Relaxed structures: I4/mmm Ba2SnO4(001) on I41/amd ZrSiO4(110)

5 cells of Ba2SnO4(001) on 3 of ZrSiO4(110), with [1-10] along [001]; the film is strained by +2.2% and −4.4% in the plane and +1.1% along its normal. The learned potential PET-MAD placed the film on the substrate, for up to three pairs of terminations. DFT then relaxed up to 6 Å on each side of the interface, with the rest of the substrate held and the rest of the film rigid, and the same atoms of each slab alone.

The interface (30 Ba, 156 O, 24 Si, 15 Sn and 24 Zr atoms), relaxed in r2SCAN+rVV10:
249
Lattice="3.233 5.0422 0 -13.4123 5.0422 0 0 0 51.84" pbc="T T F"
O -1.353 1.093 6.737
O -6.497 3.938 6.723
O -0.949 3.938 6.723
O -9.217 6.136 6.737
O -3.668 6.136 6.737
O -8.813 8.98 6.723
Si -1.158 2.52 7.525
Si -9.021 7.562 7.525
Si -3.473 7.562 7.525
Zr -10.641 5.04 7.768
Zr -5.092 5.04 7.768
Zr 0.456 5.04 7.768
O -2.511 2.237 8.468
O -5.364 2.816 8.482
O 0.185 2.816 8.482
O -10.375 7.279 8.468
O -4.826 7.279 8.468
O -7.679 7.858 8.482
O -9.194 4.628 9.177
O -3.645 4.628 9.177
O 1.903 4.628 9.177
O -12.091 5.46 9.168
O -6.543 5.46 9.168
O -0.994 5.46 9.168
Si -0.001 0.001 10.024
Zr -3.932 2.522 9.997
Zr 1.616 2.522 9.997
Si -7.865 5.043 10.024
Si -2.317 5.043 10.024
Zr -6.248 7.564 9.997
O -0.136 1.362 10.885
O -7.724 3.679 10.88
O -2.176 3.679 10.88
O -8 6.404 10.885
O -2.451 6.404 10.885
O -10.04 8.722 10.88
O -2.912 1.364 11.477
O -4.95 3.677 11.479
O 0.598 3.677 11.479
O -10.776 6.407 11.477
O -5.228 6.407 11.477
O -7.266 8.719 11.479
Zr -6.706 2.521 12.345
Zr -1.158 2.521 12.345
Si -10.638 5.042 12.345
Si -5.09 5.042 12.345
Si 0.459 5.042 12.345
Zr -9.022 7.563 12.345
O -11.942 4.604 13.206
O -6.394 4.604 13.206
O -0.846 4.604 13.206
O -9.334 5.481 13.206
O -3.785 5.481 13.206
O 1.763 5.481 13.206
O -5.236 2.083 13.819
O 0.312 2.083 13.819
O -2.628 2.959 13.819
O -7.552 7.125 13.819
O -10.492 8.002 13.819
O -4.943 8.002 13.819
Zr 0 0 14.68
Si -3.932 2.521 14.68
Si 1.616 2.521 14.68
Zr -7.864 5.042 14.68
Zr -2.316 5.042 14.68
Si -6.247 7.563 14.68
O -9.626 3.889 15.542
O -4.078 3.889 15.542
O 1.471 3.889 15.542
O -11.65 6.195 15.542
O -6.102 6.195 15.542
O -0.553 6.195 15.542
O -1.012 1.153 16.154
O -6.852 3.889 16.154
O -1.304 3.889 16.154
O -8.876 6.195 16.154
O -3.327 6.195 16.154
O -9.168 8.932 16.154
Si -6.706 2.521 17.016
Si -1.158 2.521 17.016
Zr -10.638 5.042 17.016
Zr -5.09 5.042 17.016
Zr 0.459 5.042 17.016
Si -9.022 7.563 17.016
O -2.462 2.083 17.877
O -5.402 2.959 17.877
O 0.147 2.959 17.877
O -10.326 7.125 17.877
O -4.777 7.125 17.877
O -7.717 8.002 17.877
O -9.168 4.604 18.49
O -3.62 4.604 18.49
O 1.929 4.604 18.49
O -12.108 5.481 18.49
O -6.56 5.481 18.49
O -1.011 5.481 18.49
Si 0 0 19.351
Zr -3.932 2.521 19.351
Zr 1.616 2.521 19.351
Si -7.864 5.042 19.351
Si -2.316 5.042 19.351
Zr -6.247 7.563 19.351
O -0.147 1.376 20.179
O -7.723 3.678 20.228
O -2.198 3.684 20.227
O -8.007 6.404 20.229
O -2.475 6.414 20.216
O -10.029 8.723 20.223
O -2.951 1.361 20.805
O -4.965 3.684 20.826
O 0.587 3.692 20.759
O -10.804 6.412 20.844
O -5.234 6.413 20.835
O -7.272 8.728 20.817
Zr -6.702 2.522 21.672
Zr -1.154 2.458 21.683
Si -10.675 5.039 21.69
Si -5.088 5.046 21.68
Si 0.507 5.035 21.658
Zr -9.06 7.595 21.717
O -6.408 4.619 22.549
O -0.851 4.643 22.502
O -9.325 5.463 22.519
O -3.761 5.474 22.534
O 1.808 5.463 22.493
O -11.915 4.578 22.615
O 0.287 2.248 23.047
O -5.271 2.252 23.232
O -2.592 2.881 23.239
O -7.57 7.191 23.205
O -4.898 7.848 23.248
O -10.477 7.872 23.24
Zr -7.917 5.033 23.881
Zr -2.233 5.07 23.863
Si 1.491 2.639 24.043
Si -3.933 2.611 24.165
Si -6.252 7.506 24.159
Zr -10.053 9.877 24.266
O 1.427 4.062 24.819
O -9.327 3.885 24.987
O -3.7 4.037 24.99
O -6.485 6.093 25.005
O -0.884 6.254 25.023
O -12.025 6.405 25.046
O -9.54 8.996 25.837
Ba -11.496 7.662 27.318
Ba -2.593 1.499 27.414
Ba -7.495 8.591 27.419
O -0.728 4.149 27.486
O -9.275 5.986 27.548
O -4.731 2.95 27.643
Ba -6.916 4.585 27.616
Ba -3.104 5.519 27.596
O -5.246 7.135 27.644
O -0.31 1.925 29.25
O 1.412 4.554 29.373
O -9.658 8.185 29.406
Sn -0.646 3.986 29.475
O -11.375 5.584 29.453
Sn -9.329 6.092 29.542
O -2.641 3.5 29.594
O -4.995 5.044 29.638
O -7.341 6.579 29.627
Sn -4.641 3.007 29.656
O -8.957 4.079 29.729
Sn -13.307 5.076 29.735
O -1.005 6.016 29.68
Sn -5.35 7.09 29.656
O -6.607 2.518 29.799
Ba -2.304 1.537 31.528
Ba -11.69 7.586 31.533
Ba -7.684 8.567 31.542
O -0.558 3.887 31.56
Ba -6.975 4.579 31.578
Ba -2.999 5.51 31.559
O -9.416 6.195 31.618
O -4.556 3.042 31.732
O -13.333 5.095 31.733
O -5.421 7.039 31.735
O -2.262 1.521 34.212
O -6.98 4.547 34.212
O -3.005 5.555 34.212
O -11.699 7.572 34.212
O -7.723 8.58 34.212
Ba -4.621 3.034 34.325
Ba -0.645 4.043 34.325
Ba -13.315 5.051 34.325
Ba -9.339 6.06 34.325
Ba -5.363 7.068 34.325
Sn -2.262 1.522 36.298
O -0.274 2.026 36.298
O -6.608 2.531 36.297
O -2.633 3.539 36.297
O -8.968 4.043 36.298
Sn -6.981 4.547 36.298
O 1.343 4.548 36.297
O -4.993 5.052 36.298
O -11.327 5.556 36.297
Sn -3.005 5.556 36.298
O -1.017 6.06 36.298
O -7.351 6.564 36.297
Sn -11.699 7.573 36.298
O -9.711 8.077 36.298
Sn -7.723 8.581 36.298
Ba -4.621 3.035 38.271
Ba -0.645 4.043 38.271
Ba -13.315 5.052 38.271
Ba -9.339 6.06 38.271
Ba -5.364 7.068 38.271
O -2.263 1.522 38.385
O -6.981 4.547 38.385
O -3.005 5.555 38.385
O -11.699 7.572 38.385
O -7.724 8.581 38.385
O -4.62 3.038 40.913
O -0.645 4.046 40.913
O -13.314 5.055 40.913
O -9.339 6.063 40.913
O -5.363 7.072 40.913
Ba -2.265 1.519 41.028
Ba -6.983 4.545 41.028
Ba -3.007 5.553 41.028
Ba -11.701 7.57 41.028
Ba -7.726 8.578 41.028
O -0.275 2.026 42.996
O -6.61 2.531 42.996
Sn -4.622 3.035 42.997
O -2.634 3.539 42.996
O -8.969 4.043 42.996
Sn -0.646 4.043 42.997
O 1.342 4.548 42.996
Sn -13.316 5.052 42.997
O -4.993 5.052 42.996
O -11.328 5.556 42.996
Sn -9.34 6.06 42.997
O -1.018 6.06 42.996
O -7.352 6.565 42.996
Sn -5.365 7.069 42.997
O -9.712 8.077 42.996
Ba -2.261 1.522 44.968
Ba -6.98 4.547 44.968
Ba -3.004 5.555 44.968
Ba -11.698 7.572 44.968
Ba -7.723 8.581 44.968
O -4.624 3.034 45.05
O -0.648 4.043 45.05
O -13.318 5.051 45.05
O -9.342 6.06 45.05
O -5.366 7.068 45.05

The strained slab of I4/mmm Ba2SnO4(001) alone (30 Ba, 60 O and 15 Sn atoms), relaxed in r2SCAN+rVV10:
105
Lattice="3.233 5.0422 0 -13.4123 5.0422 0 0 0 30.72" pbc="T T F"
O -0.031 0.034 6.604
O -4.749 3.06 6.604
O -0.773 4.068 6.604
O -9.467 6.085 6.604
O -5.492 7.093 6.604
Ba -2.389 1.548 6.7
Ba 1.587 2.556 6.7
Ba -7.107 4.573 6.7
Ba -3.132 5.581 6.7
Ba -7.85 8.607 6.7
Sn -0.03 0.035 8.657
O -0.402 2.052 8.659
O -6.736 2.556 8.659
Sn -4.748 3.06 8.657
O -2.761 3.564 8.659
O -9.096 4.069 8.659
Sn -0.773 4.069 8.657
O 1.215 4.573 8.659
O -5.12 5.077 8.659
O -11.454 5.581 8.659
Sn -9.467 6.085 8.657
O -1.144 6.085 8.659
O -7.479 6.59 8.659
Sn -5.491 7.094 8.657
O -9.838 8.102 8.659
Ba -2.389 1.547 10.634
Ba 1.586 2.556 10.634
Ba -7.108 4.573 10.634
Ba -3.132 5.581 10.634
Ba -7.85 8.606 10.634
O -0.03 0.035 10.74
O -4.748 3.06 10.74
O -0.773 4.069 10.74
O -9.467 6.086 10.74
O -5.491 7.094 10.74
O -2.389 1.548 13.276
O 1.587 2.556 13.276
O -7.107 4.573 13.276
O -3.132 5.581 13.276
O -7.85 8.607 13.276
Ba -0.029 0.035 13.389
Ba -4.748 3.061 13.389
Ba -0.772 4.069 13.389
Ba -9.466 6.086 13.389
Ba -5.49 7.094 13.389
Sn -2.389 1.548 15.362
O -0.401 2.053 15.362
O -6.736 2.557 15.361
Sn 1.586 2.557 15.362
O -2.76 3.566 15.361
O -9.095 4.07 15.362
Sn -7.108 4.574 15.362
O 1.216 4.574 15.361
O -5.12 5.078 15.362
O -11.454 5.582 15.361
Sn -3.132 5.582 15.362
O -1.144 6.087 15.362
O -7.478 6.591 15.361
O -9.838 8.103 15.362
Sn -7.85 8.607 15.362
Ba -0.03 0.036 17.335
Ba -4.748 3.061 17.335
Ba -0.773 4.069 17.335
Ba -9.467 6.086 17.335
Ba -5.491 7.095 17.335
O -2.39 1.548 17.449
O 1.586 2.556 17.449
O -7.108 4.573 17.449
O -3.133 5.582 17.449
O -7.851 8.607 17.449
O -0.029 0.039 19.978
O -4.747 3.064 19.978
O -0.772 4.073 19.978
O -9.466 6.089 19.978
O -5.49 7.098 19.978
Ba -2.392 1.546 20.093
Ba 1.584 2.554 20.093
Ba -7.11 4.571 20.093
Ba -3.135 5.579 20.093
Ba -7.853 8.605 20.093
Sn -0.031 0.036 22.062
O -0.402 2.053 22.061
O -6.737 2.557 22.061
Sn -4.749 3.061 22.062
O -2.761 3.566 22.061
O -9.096 4.069 22.061
Sn -0.773 4.07 22.062
O 1.214 4.574 22.061
O -5.12 5.078 22.061
O -11.455 5.582 22.061
Sn -9.467 6.087 22.062
O -1.145 6.086 22.061
O -7.48 6.591 22.061
Sn -5.492 7.095 22.062
O -9.839 8.103 22.061
Ba -2.389 1.548 24.032
Ba 1.587 2.556 24.032
Ba -7.107 4.573 24.032
Ba -3.131 5.582 24.032
Ba -7.85 8.607 24.032
O -0.032 0.035 24.114
O -4.751 3.061 24.114
O -0.775 4.069 24.114
O -9.469 6.086 24.114
O -5.493 7.095 24.114
